Relaxed structures: Pnma GeS(001) on P21/c Ba3As14(010)

2 cells of GeS(001) on 1 of Ba3As14(010), with [010] along [100]; the film is strained by −4.2% and −4.6% in the plane and +4.6% along its normal. The learned potential PET-MAD placed the film on the substrate, for up to three pairs of terminations. DFT then relaxed up to 6 Å on each side of the interface, with the rest of the substrate held and the rest of the film rigid, and the same atoms of each slab alone.

The interface (56 As, 12 Ba, 40 Ge and 40 S atoms), relaxed in r2SCAN+rVV10:
148
Lattice="6.8782 0 0 -0.0321 10.0673 0 0 0 67.2" pbc="T T F"
As 1.077 8.619 7.61
As 2.746 7.128 8.558
As 1.454 5.113 8.99
As 6.264 8.39 9.233
Ba 1.793 0.874 9.766
As 6.52 6.113 10.155
As 2.905 8.13 10.804
As 6.079 1.896 11.505
As 0.6 8.009 11.457
Ba 3.466 5.042 11.632
As 3.862 1.777 12.347
As 0.4 3.762 12.631
As 0.667 1.395 13.484
Ba 4.742 8.783 13.665
As 5.676 4.774 14.083
As 4.279 2.815 14.52
As 2.549 6.353 14.565
As 6.004 1.319 15.335
As 0.823 7.849 15.379
As 2.221 9.808 15.816
Ba 1.319 3.749 16.234
As 4.092 6.428 16.416
As 3.797 8.79 17.292
As 0.427 6.801 17.553
As 4.18 3.163 18.321
Ba 0 0 18.37
As 2.666 6.904 18.419
As 6.419 3.266 19.187
As 3.049 1.278 19.448
As 2.754 3.639 20.324
Ba 5.527 6.318 20.506
As 4.625 0.26 20.924
As 6.023 2.218 21.361
As 0.842 8.748 21.405
As 4.297 3.714 22.175
As 2.567 7.252 22.22
As 1.17 5.293 22.657
Ba 2.104 1.285 23.075
As 6.177 8.673 23.257
As 6.472 6.311 24.132
As 2.964 8.3 24.394
As 6.121 1.871 25.161
Ba 3.423 5.034 25.211
As 0.725 8.197 25.26
As 3.882 1.768 26.028
As 0.374 3.756 26.289
As 0.669 1.394 27.165
Ba 4.742 8.783 27.347
As 5.676 4.774 27.764
As 4.279 2.815 28.202
As 2.549 6.353 28.246
As 6.004 1.319 29.016
As 0.823 7.849 29.061
As 2.221 9.808 29.498
Ba 1.249 3.771 29.908
As 4.103 6.447 30.077
As 3.817 8.806 30.938
As 0.46 6.795 31.273
Ba -0.013 10 31.921
As 2.716 6.931 32.095
As 3.732 3.445 32.29
As 6.081 3.262 32.761
As 2.651 1.481 33.291
As 4.523 0.272 34.099
As 2.592 3.575 34.555
Ba 5.303 5.963 34.568
As 5.984 2.049 34.855
Ge 3.785 8.752 35.951
Ge 0.317 8.563 36.118
As 4.385 3.306 36.151
S 0.328 6.359 37.264
S 2.052 9.558 37.27
S 5.483 9.428 37.449
S 3.764 6.192 37.539
Ge 2.024 2.017 38.246
Ge 5.679 1.843 38.272
Ge 2.056 6.737 38.973
Ge 5.494 6.722 38.983
S 3.828 1.39 39.682
S 2.048 4.38 39.788
S 5.571 4.355 39.77
S 0.447 1.345 39.967
Ge 3.785 9.047 40.423
Ge 0.377 9.052 40.464
Ge 0.361 4.005 41.446
Ge 3.821 4.018 41.368
S 5.494 9.372 42.046
S 0.365 6.36 42.134
S 3.805 6.352 42.12
S 2.104 9.357 42.083
Ge 2.101 1.653 42.741
Ge 5.54 1.653 42.741
Ge 2.086 6.685 43.757
Ge 5.525 6.685 43.757
S 0.383 1.313 44.358
S 3.822 1.313 44.358
S 2.094 4.337 44.454
S 5.533 4.337 44.454
Ge 0.36 9.03 45.038
Ge 3.799 9.03 45.038
Ge 0.375 4 46.068
Ge 3.814 4 46.068
S 2.078 9.373 46.655
S 5.517 9.373 46.655
S 0.365 6.348 46.751
S 3.804 6.348 46.751
Ge 2.101 1.653 47.355
Ge 5.54 1.653 47.355
Ge 2.086 6.685 48.37
Ge 5.525 6.685 48.37
S 0.383 1.313 48.971
S 3.822 1.313 48.971
S 2.094 4.337 49.068
S 5.533 4.337 49.068
Ge 0.36 9.03 49.652
Ge 3.799 9.03 49.652
Ge 0.375 4 50.681
Ge 3.814 4 50.681
S 2.078 9.373 51.268
S 5.517 9.373 51.268
S 0.365 6.348 51.364
S 3.804 6.348 51.364
Ge 2.101 1.653 51.968
Ge 5.54 1.653 51.968
Ge 2.086 6.685 52.983
Ge 5.525 6.685 52.983
S 0.383 1.313 53.584
S 3.822 1.313 53.584
S 2.094 4.344 53.725
S 5.533 4.344 53.725
Ge 0.355 9.048 54.319
Ge 3.795 9.048 54.319
Ge 0.376 3.984 55.34
Ge 3.815 3.984 55.34
S 2.074 9.396 55.924
S 5.513 9.396 55.924
S 0.367 6.345 56.059
S 3.806 6.345 56.059
Ge 2.1 1.69 56.617
Ge 5.539 1.69 56.617
Ge 2.088 6.724 57.661
Ge 5.527 6.724 57.661
S 0.381 1.237 58.208
S 3.82 1.237 58.208
S 2.088 4.284 58.257
S 5.527 4.284 58.257
Ge 0.369 3.283 59.56
Ge 3.808 3.283 59.56

The strained slab of Pnma GeS(001) alone (40 Ge and 40 S atoms), relaxed in r2SCAN+rVV10:
80
Lattice="6.8782 0 0 -0.0321 10.0673 0 0 0 38.4" pbc="T T F"
Ge 0.347 8.366 7.531
Ge 3.786 8.365 7.533
S 0.352 6.263 8.8
S 3.791 6.261 8.8
S 2.066 9.326 8.851
S 5.505 9.326 8.851
Ge 2.095 1.729 9.443
Ge 5.534 1.729 9.442
Ge 2.073 6.702 10.407
Ge 5.512 6.702 10.406
S 0.375 1.357 11.034
S 3.815 1.358 11.035
S 2.082 4.362 11.105
S 5.521 4.362 11.105
Ge 3.784 9.034 11.749
Ge 0.345 9.034 11.75
Ge 0.362 4.032 12.733
Ge 3.801 4.033 12.733
S 2.065 9.397 13.362
S 5.503 9.397 13.363
S 0.354 6.365 13.471
S 3.794 6.367 13.471
Ge 2.088 1.666 14.079
Ge 5.528 1.666 14.079
Ge 2.074 6.698 15.095
Ge 5.513 6.698 15.095
S 0.37 1.326 15.696
S 3.81 1.326 15.696
S 2.082 4.351 15.792
S 5.521 4.351 15.792
Ge 0.348 9.043 16.377
Ge 3.787 9.043 16.377
Ge 0.363 4.014 17.406
Ge 3.802 4.014 17.406
S 2.066 9.387 17.993
S 5.505 9.387 17.993
S 0.353 6.362 18.089
S 3.792 6.362 18.089
Ge 2.088 1.666 18.693
Ge 5.528 1.666 18.693
Ge 2.074 6.698 19.708
Ge 5.513 6.698 19.708
S 0.37 1.326 20.309
S 3.81 1.326 20.309
S 2.082 4.351 20.406
S 5.521 4.351 20.406
Ge 0.348 9.043 20.99
Ge 3.787 9.043 20.99
Ge 0.363 4.014 22.019
Ge 3.802 4.014 22.019
S 2.066 9.387 22.606
S 5.505 9.387 22.606
S 0.353 6.362 22.703
S 3.792 6.362 22.703
Ge 2.088 1.666 23.306
Ge 5.528 1.666 23.306
Ge 2.074 6.698 24.321
Ge 5.513 6.698 24.321
S 0.37 1.326 24.922
S 3.81 1.326 24.922
S 2.082 4.357 25.063
S 5.521 4.357 25.063
Ge 0.343 9.061 25.657
Ge 3.783 9.061 25.657
Ge 0.363 3.997 26.678
Ge 3.803 3.997 26.678
S 2.062 9.409 27.262
S 5.501 9.409 27.262
S 0.355 6.359 27.397
S 3.794 6.359 27.397
Ge 2.088 1.703 27.956
Ge 5.527 1.703 27.956
Ge 2.076 6.737 28.999
Ge 5.515 6.737 28.999
S 0.368 1.25 29.546
S 3.808 1.25 29.546
S 2.076 4.298 29.595
S 5.515 4.298 29.595
Ge 0.357 3.296 30.898
Ge 3.796 3.296 30.898
